Relaxed point defects in Sr2MnZrO6 (Fm-3m)

Each is one defect in a periodic cell, named by the atoms that it adds and removes. Nearby atoms may have rearranged, and its site needn't be the most stable one. Unless it was free, the lattice is the bulk crystal's, which may come from another functional.

One O vacancy (Mn8O47Sr16Zr8, net moment 0.7 μB), relaxed in r2SCAN+U:
79
Lattice="-7.9188 0 -7.9188 0 -7.9188 7.9188 -7.9188 7.9188 0" pbc="T T T"
O -7.707 0 -6.024
O -11.878 3.962 -6.019
Sr -9.931 1.976 -5.94
Sr -13.854 5.858 -5.855
O -7.933 -2.06 -3.957
Zr -7.909 0 -3.96
Mn -3.983 0 -3.952
O -11.878 1.906 -3.957
O -7.933 2.06 -3.957
O -13.942 3.959 -3.959
Zr -11.875 3.959 -3.959
O -9.824 3.959 -3.959
Mn -7.928 3.959 -3.959
O -11.878 6.013 -3.962
O -9.976 0 -3.943
O -5.869 0 -3.845
O -7.934 -3.957 -2.066
Sr -13.854 2.06 -2.064
O -7.934 3.957 -2.066
Sr -9.865 -2.018 -2.021
Sr -5.933 -1.961 -1.963
O -12.06 0 -2.015
O -3.934 0 -2.049
Sr -9.865 2.018 -2.021
Sr -5.933 1.961 -1.963
Sr -9.931 5.943 -1.979
O -7.949 0 -1.885
O -11.878 3.956 -1.9
O -7.706 -6.021 0
Zr -7.909 -3.96 0
Mn -3.983 -3.953 0
O -9.979 -3.942 0
O -5.867 -3.844 0
O -12.063 -2.015 0
O -3.933 -2.049 0
O -7.949 -1.887 0
Mn -15.789 0 0
Zr -11.772 0 0
O -9.846 0 0
Mn -7.903 0 0
O -6.047 0 0
Zr -3.94 0 0
O -1.931 0 0
O -7.949 1.887 0
O -12.063 2.015 0
O -3.933 2.049 0
O -5.867 3.844 0
O -9.979 3.942 0
Zr -7.909 3.96 0
Mn -3.983 3.953 0
O -7.706 6.021 0
O -3.96 -3.962 1.9
O -7.949 0 1.885
Sr -9.865 -2.018 2.021
Sr -5.933 -1.961 1.963
Sr -2.012 -1.976 1.979
O -12.06 0 2.015
O -3.934 0 2.049
Sr -9.865 2.018 2.021
Sr -5.933 1.961 1.963
Sr -5.935 -5.858 2.064
O -7.934 -3.957 2.066
O -7.934 3.957 2.066
O -5.869 0 3.845
O -9.976 0 3.943
O -3.959 -6.013 3.957
O -6.023 -3.959 3.959
Zr -3.957 -3.959 3.959
O -1.905 -3.959 3.959
Mn -0.009 -3.959 3.959
O -7.933 -2.06 3.957
O -3.959 -1.906 3.962
Zr -7.909 0 3.96
Mn -3.983 0 3.952
O -7.933 2.06 3.957
Sr -2.012 -5.943 5.94
Sr -5.935 -2.06 5.855
O -3.96 -3.956 6.019
O -7.707 0 6.024
